Computed properties of HfZrInN (P-3m1)

HfZrInN was built from HfTiInN (P-3m1; itself a constructed crystal) by replacing Ti by Zr.

The geometry is from r2SCAN (our DFT code, 500 eV cutoff) under symmetry constraints. Values from PBEsol (our DFT code) and the machine-learned potential MACE-MPA-0 follow a separate relaxation.

Computing times, on virtual CPUs of a shared AMD EPYC server
Method | k-points | One run
r2SCAN (our DFT code) | 14×14×3 | 74 s on 1 CPU
PBEsol (our DFT code) | 14×14×3 | 54 s on 1 CPU
mBEEF (VASP) | 14×14×3 | not given
r2SCAN+D3(BJ)-ATM (our DFT code) | 14×14×3 | 45 s on 1 CPU
HSE06 (our DFT code) | 11×11×3 | 31 s on 8 CPUs
MACE-MPA-0 | n/a | under 1 s on 1 CPU
One run is the wall time to compute the 8-atom cell from scratch, at fixed geometry with those k-points, plus any analysis of its bands, orbitals and charges, which differs between methods.

The resistivity is only the part that phonons cause in a perfect, ordered crystal, by the Boltzmann equation with harmonic phonons and no thermal expansion. In tests, half of 74 compounds measured 1.1 to 2 times r2SCAN's value, or 1.2 to 2.1 times PBEsol's, in part from their defects. A quarter measured more, carbides often several times as much, and a few about a third less than was computed. Spin-orbit coupling is left out, and can matter with Hf: in tests with Ta, W, Re, Ir and Pt, leaving it out put the resistivity 4 to 36% low. The mean over directions is the inverse of the mean conductivity, and is near a polycrystal's value.

The crystal is trigonal (P-3m1). Its primitive cell in fractional coordinates:
a, b, c = 3.265, 3.265, 14.816 Å; α, β, γ = 90°, 90°, 120°
N 0 0 0
N 0 0 0.5
Zr 0.3333 0.6667 0.4146
Zr 0.6667 0.3333 0.5854
In 0.3333 0.6667 0.7523
In 0.6667 0.3333 0.2477
Hf 0.3333 0.6667 0.083
Hf 0.6667 0.3333 0.917

Method | Formation energy (eV/atom) | Volume per atom (Å³) | Resistivity from phonons at 300 K (mean over directions), in μΩ cm | Bulk modulus (GPa)
r2SCAN | −1.181 | 17.10 | 29.6 | n/a
PBEsol | −1.177 | 16.72 | 29.7 | 151
MACE-MPA-0 | −1.063 | 17.21 | n/a | 146

It has no band gap in r2SCAN, and the states at the Fermi level are mainly Hf d and Zr d. It has none in HSE06 either.

At 0 K, r2SCAN finds no imaginary vibration in a supercell of 400 atoms.